Relaxed crystal structures

Sc7Hf16VN16 (Fmmm), relaxed in r2SCAN:
{"group": "Fmmm", "cell": {"a": 8.894, "b": 12.953, "c": 19.269}, "sites": [["Sc", "4a", 0, 0, 0], ["Sc", "8h", 0, 0.2504, 0], ["Sc", "16k", 0.25, 0.1251, 0.25], ["Hf", "8i", 0, 0, 0.1598], ["Hf", "8i", 0, 0, 0.3418], ["Hf", "16m", 0, 0.2498, 0.3402], ["Hf", "32p", 0.2498, 0.1245, 0.4118], ["V", "4b", 0, 0, 0.5], ["N", "16j", 0.25, 0.25, 0.1659], ["N", "16m", 0, 0.1234, 0.4183], ["N", "16m", 0, 0.1251, 0.0829], ["N", "16n", 0.2492, 0, 0.334]]}

AgSc7Hf16N16 (Fmmm), relaxed in r2SCAN:
{"group": "Fmmm", "cell": {"a": 8.876, "b": 13.087, "c": 19.401}, "sites": [["Ag", "4a", 0, 0, 0], ["Sc", "4b", 0, 0, 0.5], ["Sc", "8h", 0, 0.2531, 0], ["Sc", "16k", 0.25, 0.1242, 0.25], ["Hf", "8i", 0, 0, 0.1604], ["Hf", "8i", 0, 0, 0.3405], ["Hf", "16m", 0, 0.2457, 0.3382], ["Hf", "32p", 0.2474, 0.125, 0.0886], ["N", "16j", 0.25, 0.25, 0.1662], ["N", "16m", 0, 0.1248, 0.4164], ["N", "16m", 0, 0.1318, 0.0896], ["N", "16n", 0.2475, 0, 0.1651]]}

CaSc7Hf16N16 (Fmmm), relaxed in r2SCAN:
{"group": "Fmmm", "cell": {"a": 8.893, "b": 13.06, "c": 19.559}, "sites": [["Ca", "4a", 0, 0, 0], ["Sc", "4b", 0, 0, 0.5], ["Sc", "8h", 0, 0.2517, 0], ["Sc", "16k", 0.25, 0.1249, 0.25], ["Hf", "8i", 0, 0, 0.1618], ["Hf", "8i", 0, 0, 0.3398], ["Hf", "16m", 0, 0.2484, 0.3386], ["Hf", "32p", 0.2497, 0.126, 0.0907], ["N", "16j", 0.25, 0.25, 0.1672], ["N", "16m", 0, 0.1247, 0.4161], ["N", "16m", 0, 0.1279, 0.087], ["N", "16n", 0.2495, 0, 0.1661]]}

PtSc7Hf16N16 (Fmmm), no spin, relaxed in r2SCAN:
{"group": "Fmmm", "cell": {"a": 8.893, "b": 13.082, "c": 19.288}, "sites": [["Pt", "4a", 0, 0, 0], ["Sc", "4b", 0, 0, 0.5], ["Sc", "8h", 0, 0.2526, 0], ["Sc", "16k", 0.25, 0.1234, 0.25], ["Hf", "8i", 0, 0, 0.1578], ["Hf", "8i", 0, 0, 0.3406], ["Hf", "16m", 0, 0.2439, 0.3385], ["Hf", "32p", 0.2468, 0.1235, 0.0873], ["N", "16j", 0.25, 0.25, 0.1652], ["N", "16m", 0, 0.1252, 0.4169], ["N", "16m", 0, 0.1336, 0.0916], ["N", "16n", 0.2472, 0, 0.165]]}

YSc7Hf16N16 (Fmmm), no spin, relaxed in r2SCAN:
{"group": "Fmmm", "cell": {"a": 8.889, "b": 13.055, "c": 19.61}, "sites": [["Y", "4a", 0, 0, 0], ["Sc", "4b", 0, 0, 0.5], ["Sc", "8h", 0, 0.2518, 0], ["Sc", "16k", 0.25, 0.1246, 0.25], ["Hf", "8i", 0, 0, 0.1618], ["Hf", "8i", 0, 0, 0.3396], ["Hf", "16m", 0, 0.2488, 0.3392], ["Hf", "32p", 0.25, 0.1251, 0.0911], ["N", "16j", 0.25, 0.25, 0.1671], ["N", "16m", 0, 0.1248, 0.4162], ["N", "16m", 0, 0.1289, 0.0866], ["N", "16n", 0.2502, 0, 0.1672]]}

Sc7Hf16VN16 (Fmmm), no spin, relaxed in r2SCAN:
{"group": "Fmmm", "cell": {"a": 8.888, "b": 12.931, "c": 19.269}, "sites": [["Sc", "4a", 0, 0, 0], ["Sc", "8h", 0, 0.2506, 0], ["Sc", "16k", 0.25, 0.125, 0.25], ["Hf", "8i", 0, 0, 0.1598], ["Hf", "8i", 0, 0, 0.3415], ["Hf", "16m", 0, 0.2497, 0.3403], ["Hf", "32p", 0.2494, 0.1242, 0.4123], ["V", "4b", 0, 0, 0.5], ["N", "16j", 0.25, 0.25, 0.1657], ["N", "16m", 0, 0.1233, 0.4184], ["N", "16m", 0, 0.1251, 0.0828], ["N", "16n", 0.2491, 0, 0.3341]]}

AgSc7Hf16N16 (Fmmm), relaxed in PBEsol:
{"group": "Fmmm", "cell": {"a": 8.853, "b": 12.972, "c": 19.199}, "sites": [["Ag", "4a", 0, 0, 0], ["Sc", "4b", 0, 0, 0.5], ["Sc", "8h", 0, 0.2529, 0], ["Sc", "16k", 0.25, 0.1242, 0.25], ["Hf", "8i", 0, 0, 0.1601], ["Hf", "8i", 0, 0, 0.3403], ["Hf", "16m", 0, 0.2457, 0.338], ["Hf", "32p", 0.2472, 0.125, 0.0886], ["N", "16j", 0.25, 0.25, 0.1664], ["N", "16m", 0, 0.1246, 0.4169], ["N", "16m", 0, 0.1316, 0.0889], ["N", "16n", 0.2481, 0, 0.1656]]}

PdSc7Hf16N16 (Fmmm), relaxed in PBEsol:
{"group": "Fmmm", "cell": {"a": 8.868, "b": 12.954, "c": 19.099}, "sites": [["Pd", "4a", 0, 0, 0], ["Sc", "4b", 0, 0, 0.5], ["Sc", "8h", 0, 0.252, 0], ["Sc", "16k", 0.25, 0.1239, 0.25], ["Hf", "8i", 0, 0, 0.1579], ["Hf", "8i", 0, 0, 0.3402], ["Hf", "16m", 0, 0.2452, 0.3383], ["Hf", "32p", 0.2474, 0.1243, 0.0877], ["N", "16j", 0.25, 0.25, 0.1657], ["N", "16m", 0, 0.1249, 0.4172], ["N", "16m", 0, 0.1312, 0.0889], ["N", "16n", 0.2481, 0, 0.1654]]}

Sc7Hf16TiN16 (Fmmm), relaxed in r2SCAN:
{"group": "Fmmm", "cell": {"a": 8.889, "b": 12.95, "c": 19.349}, "sites": [["Sc", "4a", 0, 0, 0], ["Sc", "8h", 0, 0.2508, 0], ["Sc", "16k", 0.25, 0.125, 0.25], ["Hf", "8i", 0, 0, 0.16], ["Hf", "8i", 0, 0, 0.3408], ["Hf", "16m", 0, 0.2495, 0.3403], ["Hf", "32p", 0.2497, 0.1244, 0.4113], ["Ti", "4b", 0, 0, 0.5], ["N", "16j", 0.25, 0.25, 0.1661], ["N", "16m", 0, 0.1236, 0.4181], ["N", "16m", 0, 0.1252, 0.083], ["N", "16n", 0.2496, 0, 0.3337]]}

SrSc7Hf16N16 (Fmmm), relaxed in r2SCAN:
{"group": "Fmmm", "cell": {"a": 8.893, "b": 13.117, "c": 19.707}, "sites": [["Sr", "4a", 0, 0, 0], ["Sc", "4b", 0, 0, 0.5], ["Sc", "8h", 0, 0.2535, 0], ["Sc", "16k", 0.25, 0.1246, 0.25], ["Hf", "8i", 0, 0, 0.1632], ["Hf", "8i", 0, 0, 0.3397], ["Hf", "16m", 0, 0.2471, 0.3379], ["Hf", "32p", 0.2495, 0.1261, 0.092], ["N", "16j", 0.25, 0.25, 0.1677], ["N", "16m", 0, 0.1245, 0.4157], ["N", "16m", 0, 0.1312, 0.0902], ["N", "16n", 0.2495, 0, 0.1668]]}

Sc7CrHf16N16 (Fmmm), relaxed in r2SCAN:
{"group": "Fmmm", "cell": {"a": 8.907, "b": 12.95, "c": 19.245}, "sites": [["Sc", "4a", 0, 0, 0], ["Sc", "8h", 0, 0.2494, 0], ["Sc", "16k", 0.25, 0.1251, 0.25], ["Cr", "4b", 0, 0, 0.5], ["Hf", "8i", 0, 0, 0.1596], ["Hf", "8i", 0, 0, 0.3416], ["Hf", "16m", 0, 0.2499, 0.1603], ["Hf", "32p", 0.2496, 0.1242, 0.4122], ["N", "16j", 0.25, 0.25, 0.1653], ["N", "16m", 0, 0.122, 0.4187], ["N", "16m", 0, 0.1252, 0.0831], ["N", "16n", 0.2489, 0, 0.3342]]}

Sc7CrHf16N16 (Fmmm), no spin, relaxed in r2SCAN:
{"group": "Fmmm", "cell": {"a": 8.895, "b": 12.944, "c": 19.19}, "sites": [["Sc", "4a", 0, 0, 0], ["Sc", "8h", 0, 0.2499, 0], ["Sc", "16k", 0.25, 0.125, 0.25], ["Cr", "4b", 0, 0, 0.5], ["Hf", "8i", 0, 0, 0.1596], ["Hf", "8i", 0, 0, 0.3429], ["Hf", "16m", 0, 0.2499, 0.1598], ["Hf", "32p", 0.2495, 0.1242, 0.4127], ["N", "16j", 0.25, 0.25, 0.1655], ["N", "16m", 0, 0.1234, 0.4183], ["N", "16m", 0, 0.125, 0.0829], ["N", "16n", 0.2486, 0, 0.3344]]}

AuSc7Hf16N16 (Fmmm), relaxed in r2SCAN:
{"group": "Fmmm", "cell": {"a": 8.868, "b": 13.129, "c": 19.409}, "sites": [["Au", "4a", 0, 0, 0], ["Sc", "4b", 0, 0, 0.5], ["Sc", "8h", 0, 0.2537, 0], ["Sc", "16k", 0.25, 0.1235, 0.25], ["Hf", "8i", 0, 0, 0.1599], ["Hf", "8i", 0, 0, 0.3409], ["Hf", "16m", 0, 0.2434, 0.3379], ["Hf", "32p", 0.246, 0.1244, 0.0884], ["N", "16j", 0.25, 0.25, 0.1661], ["N", "16m", 0, 0.1247, 0.4166], ["N", "16m", 0, 0.1359, 0.0931], ["N", "16n", 0.2471, 0, 0.1651]]}

PdSc7Hf16N16 (Fmmm), no spin, relaxed in r2SCAN:
{"group": "Fmmm", "cell": {"a": 8.896, "b": 13.078, "c": 19.285}, "sites": [["Pd", "4a", 0, 0, 0], ["Sc", "4b", 0, 0, 0.5], ["Sc", "8h", 0, 0.2523, 0], ["Sc", "16k", 0.25, 0.1236, 0.25], ["Hf", "8i", 0, 0, 0.1579], ["Hf", "8i", 0, 0, 0.3406], ["Hf", "16m", 0, 0.245, 0.3385], ["Hf", "32p", 0.2474, 0.124, 0.0876], ["N", "16j", 0.25, 0.25, 0.1654], ["N", "16m", 0, 0.1252, 0.4166], ["N", "16m", 0, 0.1323, 0.0903], ["N", "16n", 0.2474, 0, 0.1649]]}
